Relaxed crystal structures

GdPtAl (Pnma), relaxed in r2SCAN:
{"group": "Pnma", "cell": {"a": 7.015, "b": 4.423, "c": 7.724}, "sites": [["Gd", "4c", 0.0295, 0.25, 0.1811], ["Pt", "4c", 0.2775, 0.25, 0.885], ["Al", "4c", 0.1438, 0.25, 0.5654]]}

ThPtAl (Pnma), relaxed in r2SCAN:
{"group": "Pnma", "cell": {"a": 7.266, "b": 4.345, "c": 8.116}, "sites": [["Th", "4c", 0.0216, 0.25, 0.1856], ["Pt", "4c", 0.2759, 0.25, 0.8975], ["Al", "4c", 0.1443, 0.25, 0.5673]]}

ThIrAl (Pnma), relaxed in r2SCAN:
{"group": "Pnma", "cell": {"a": 7.057, "b": 4.308, "c": 8.149}, "sites": [["Th", "4c", 0.0351, 0.25, 0.1848], ["Ir", "4c", 0.2617, 0.25, 0.8887], ["Al", "4c", 0.1321, 0.25, 0.5616]]}

HfIrAl (Pnma), relaxed in r2SCAN:
{"group": "Pnma", "cell": {"a": 6.319, "b": 4.274, "c": 7.563}, "sites": [["Hf", "4c", 0.027, 0.25, 0.1769], ["Ir", "4c", 0.2486, 0.25, 0.8809], ["Al", "4c", 0.1418, 0.25, 0.5579]]}

ThIrAl (Pnma), relaxed in PBE:
{"group": "Pnma", "cell": {"a": 7.064, "b": 4.327, "c": 8.168}, "sites": [["Th", "4c", 0.0342, 0.25, 0.1851], ["Ir", "4c", 0.2615, 0.25, 0.8883], ["Al", "4c", 0.1352, 0.25, 0.5627]]}

CmPtAl (Pnma), relaxed in r2SCAN:
{"group": "Pnma", "cell": {"a": 7.059, "b": 4.42, "c": 7.798}, "sites": [["Cm", "4c", 0.0331, 0.25, 0.1785], ["Pt", "4c", 0.2775, 0.25, 0.8813], ["Al", "4c", 0.1397, 0.25, 0.5637]]}

TiIrAl (Pnma), relaxed in r2SCAN:
{"group": "Pnma", "cell": {"a": 5.662, "b": 4.232, "c": 7.718}, "sites": [["Ti", "4c", 0.0515, 0.25, 0.1615], ["Ir", "4c", 0.2296, 0.25, 0.857], ["Al", "4c", 0.1467, 0.25, 0.5369]]}

PtAl2 (Pnma), relaxed in r2SCAN:
{"group": "Pnma", "cell": {"a": 5.894, "b": 3.959, "c": 7.938}, "sites": [["Al", "4c", 0.0568, 0.25, 0.1618], ["Pt", "4c", 0.2528, 0.25, 0.8518], ["Al", "4c", 0.1546, 0.25, 0.5412]]}

ThRhAl (Pnma), relaxed in r2SCAN:
{"group": "Pnma", "cell": {"a": 6.988, "b": 4.362, "c": 8.1}, "sites": [["Th", "4c", 0.0408, 0.25, 0.182], ["Rh", "4c", 0.256, 0.25, 0.889], ["Al", "4c", 0.129, 0.25, 0.5615]]}

CmPtAl (Pnma), relaxed in PBE:
{"group": "Pnma", "cell": {"a": 7.025, "b": 4.434, "c": 7.876}, "sites": [["Cm", "4c", 0.0314, 0.25, 0.1795], ["Pt", "4c", 0.2762, 0.25, 0.8819], ["Al", "4c", 0.1426, 0.25, 0.5635]]}
